Relaxed surfaces of Te5Hf19C12 (P3m1)

Miller indices refer to the conventional cell with roughly a = 3.4 Å, c = 56.5 Å. A slab's termination, or an adsorbate's site, needn't be the most stable one. Unless it was free, the lattice is the bulk crystal's, which may come from another functional.

A (0001) slab (24 C, 38 Hf and 10 Te atoms), relaxed in r2SCAN with the first 62 atoms held:
72
Lattice="3.408 0 0 0 5.9029 0 0 0 71.8798" pbc="T T F"
Hf 0 1.968 12.145
Hf 1.704 4.919 12.145
C 0 0 13.506
C 1.704 2.951 13.506
Hf 1.704 0.984 14.612
Hf 0 3.935 14.612
Te 0 1.968 16.791
Te 1.704 4.919 16.791
Hf 1.704 0.984 18.97
Hf 0 3.935 18.97
C 0 0 20.077
C 1.704 2.951 20.077
Hf 0 1.968 21.436
Hf 1.704 4.919 21.436
C 1.704 0.984 22.802
C 0 3.935 22.802
Hf 0 0 23.906
Hf 1.704 2.951 23.906
Te 0 1.968 26.079
Te 1.704 4.919 26.079
Hf 0 0 28.25
Hf 1.704 2.951 28.25
C 1.704 0.984 29.41
C 0 3.935 29.41
Hf 0 1.968 30.652
Hf 1.704 4.919 30.652
Hf 0 0 33.426
Hf 1.704 2.951 33.426
C 1.704 0.984 34.58
C 0 3.935 34.58
Hf 0 1.968 35.949
Hf 1.704 4.919 35.949
C 0 0 37.313
C 1.704 2.951 37.313
Hf 1.704 0.984 38.474
Hf 0 3.935 38.474
Hf 0 1.968 41.251
Hf 1.704 4.919 41.251
C 1.704 0.984 42.467
C 0 3.935 42.467
Hf 0 0 43.636
Hf 1.704 2.951 43.636
Te 0 1.968 45.808
Te 1.704 4.919 45.808
Hf 0 0 47.975
Hf 1.704 2.951 47.975
C 1.704 0.984 49.079
C 0 3.935 49.079
Hf 0 1.968 50.446
Hf 1.704 4.919 50.446
C 0 0 51.804
C 1.704 2.951 51.804
Hf 1.704 0.984 52.914
Hf 0 3.935 52.914
Te 0 1.968 55.09
Te 1.704 4.919 55.09
Hf 1.704 0.984 57.268
Hf 0 3.935 57.268
C 0 0 58.374
C 1.704 2.951 58.374
Hf 0 1.968 59.735
Hf 1.704 4.919 59.735
Te 1.704 4.833 7.457
Hf 0 0.013 9.644
Hf 1.704 2.957 9.671
C 0 3.951 10.743
C 1.704 0.977 10.762
C 1.704 1 61.137
C 0 3.928 61.117
Hf 0 0.005 62.208
Hf 1.704 2.965 62.236
Te 0 1.881 64.422

A (10-10) slab (48 C, 76 Hf and 20 Te atoms), relaxed in r2SCAN with the first 72 atoms held:
144
Lattice="3.408 0 0 0 56.8798 0 0 0 29.7573" pbc="T T F"
Hf 0 2.364 12.419
C 0 6.193 12.419
C 0 12.763 12.419
Hf 0 16.592 12.419
Hf 0 20.946 12.419
C 0 24.775 12.419
C 0 31.346 12.419
Hf 0 35.175 12.419
Hf 0 39.519 12.419
Hf 0 44.695 12.419
C 0 48.582 12.419
Hf 0 54.905 12.419
Te 1.704 0.198 13.403
Hf 1.704 4.835 13.403
Te 1.704 9.479 13.403
Hf 1.704 14.124 13.403
Te 1.704 18.769 13.403
Hf 1.704 23.414 13.403
Te 1.704 28.06 13.403
Hf 1.704 32.705 13.403
Te 1.704 37.348 13.403
Hf 1.704 41.921 13.403
Hf 1.704 47.218 13.403
Hf 1.704 52.52 13.403
C 0 3.468 14.387
Hf 0 7.303 14.387
Hf 0 11.658 14.387
C 0 15.486 14.387
C 0 22.052 14.387
Hf 0 25.881 14.387
Hf 0 30.239 14.387
C 0 34.071 14.387
C 0 40.679 14.387
C 0 45.849 14.387
Hf 0 49.743 14.387
C 0 53.736 14.387
Hf 1.704 2.364 15.371
C 1.704 6.193 15.371
C 1.704 12.763 15.371
Hf 1.704 16.592 15.371
Hf 1.704 20.946 15.371
C 1.704 24.775 15.371
C 1.704 31.346 15.371
Hf 1.704 35.175 15.371
Hf 1.704 39.519 15.371
Hf 1.704 44.695 15.371
C 1.704 48.582 15.371
Hf 1.704 54.905 15.371
Te 0 0.198 16.354
Hf 0 4.835 16.354
Te 0 9.479 16.354
Hf 0 14.124 16.354
Te 0 18.769 16.354
Hf 0 23.414 16.354
Te 0 28.06 16.354
Hf 0 32.705 16.354
Te 0 37.348 16.354
Hf 0 41.921 16.354
Hf 0 47.218 16.354
Hf 0 52.52 16.354
C 1.704 3.468 17.338
Hf 1.704 7.303 17.338
Hf 1.704 11.658 17.338
C 1.704 15.486 17.338
C 1.704 22.052 17.338
Hf 1.704 25.881 17.338
Hf 1.704 30.239 17.338
C 1.704 34.071 17.338
C 1.704 40.679 17.338
C 1.704 45.849 17.338
Hf 1.704 49.743 17.338
C 1.704 53.736 17.338
Te 1.704 9.481 7.059
Te 1.704 28.065 7.059
Hf 0 7.335 8.649
Hf 0 11.625 8.647
Hf 0 25.915 8.649
Hf 0 30.204 8.648
Hf 0 49.805 8.963
C 1.704 6.162 9.437
C 1.704 12.798 9.437
C 1.704 24.74 9.437
C 1.704 31.379 9.438
C 1.704 48.599 9.581
Te 0 9.48 10.389
Te 0 28.06 10.389
Hf 0 4.897 10.622
Hf 0 14.061 10.622
Hf 0 23.478 10.622
Hf 0 32.644 10.622
Hf 0 47.265 10.68
Hf 0 41.91 10.821
Hf 0 52.405 10.789
C 1.704 40.652 11.396
C 1.704 3.465 11.478
Hf 1.704 7.347 11.465
Hf 1.704 11.612 11.466
C 1.704 15.496 11.479
C 1.704 22.043 11.48
Hf 1.704 25.927 11.465
Hf 1.704 30.194 11.466
C 1.704 34.079 11.476
C 1.704 45.887 11.502
C 1.704 53.793 11.462
Hf 1.704 49.832 11.56
Hf 0 44.601 18.233
Hf 0 2.326 18.295
C 0 6.208 18.278
C 0 12.754 18.278
Hf 0 16.637 18.292
Hf 0 20.901 18.292
C 0 24.784 18.278
C 0 31.333 18.277
Hf 0 35.213 18.293
Hf 0 39.492 18.303
C 0 48.551 18.254
Hf 0 54.956 18.299
Hf 1.704 4.779 19.132
Hf 1.704 14.188 19.136
Hf 1.704 23.35 19.136
Hf 1.704 32.764 19.13
Hf 1.704 47.185 19.063
Hf 1.704 52.646 19.232
Hf 1.704 41.855 19.311
Te 1.704 0.219 19.37
Te 1.704 18.769 19.37
Te 1.704 37.324 19.358
C 0 45.888 20.206
C 0 3.521 20.32
C 0 15.451 20.321
C 0 22.087 20.321
C 0 34.02 20.321
C 0 40.569 20.372
C 0 53.755 20.359
Hf 1.704 44.737 20.841
Hf 1.704 2.357 21.116
Hf 1.704 16.624 21.11
Hf 1.704 20.914 21.11
Hf 1.704 35.183 21.113
Hf 1.704 55.001 21.143
Hf 1.704 39.383 21.169
Te 0 0.23 22.716
Te 0 18.77 22.699
Te 0 37.283 22.73

A (0001) slab (24 C, 38 Hf and 10 Te atoms), relaxed in r2SCAN with the first 62 atoms held:
72
Lattice="3.408 0 0 0 5.9029 0 0 0 71.8798" pbc="T T F"
Hf 0 1.968 12.145
Hf 1.704 4.919 12.145
C 1.704 0.984 13.507
C 0 3.935 13.507
Hf 0 0 14.613
Hf 1.704 2.951 14.613
Te 0 1.968 16.79
Te 1.704 4.919 16.79
Hf 0 0 18.967
Hf 1.704 2.951 18.967
C 1.704 0.984 20.073
C 0 3.935 20.073
Hf 0 1.968 21.435
Hf 1.704 4.919 21.435
C 0 0 22.796
C 1.704 2.951 22.796
Hf 1.704 0.984 23.902
Hf 0 3.935 23.902
Te 0 1.968 26.081
Te 1.704 4.919 26.081
Hf 1.704 0.984 28.26
Hf 0 3.935 28.26
C 0 0 29.367
C 1.704 2.951 29.367
Hf 0 1.968 30.726
Hf 1.704 4.919 30.726
C 1.704 0.984 32.092
C 0 3.935 32.092
Hf 0 0 33.196
Hf 1.704 2.951 33.196
Te 0 1.968 35.369
Te 1.704 4.919 35.369
Hf 0 0 37.54
Hf 1.704 2.951 37.54
C 1.704 0.984 38.7
C 0 3.935 38.7
Hf 0 1.968 39.941
Hf 1.704 4.919 39.941
Hf 0 0 42.716
Hf 1.704 2.951 42.716
C 1.704 0.984 43.87
C 0 3.935 43.87
Hf 0 1.968 45.239
Hf 1.704 4.919 45.239
C 0 0 46.603
C 1.704 2.951 46.603
Hf 1.704 0.984 47.764
Hf 0 3.935 47.764
Hf 0 1.968 50.541
Hf 1.704 4.919 50.541
C 1.704 0.984 51.757
C 0 3.935 51.757
Hf 0 0 52.926
Hf 1.704 2.951 52.926
Te 0 1.968 55.098
Te 1.704 4.919 55.098
Hf 0 0 57.265
Hf 1.704 2.951 57.265
C 1.704 0.984 58.369
C 0 3.935 58.369
Hf 0 1.968 59.736
Hf 1.704 4.919 59.736
Te 1.704 5.004 7.458
Hf 0 3.921 9.643
Hf 1.704 0.977 9.671
C 0 5.886 10.743
C 1.704 2.959 10.763
C 0 0.008 61.114
C 1.704 2.934 61.134
Hf 1.704 0.969 62.235
Hf 0 3.93 62.208
Te 0 2.053 64.421
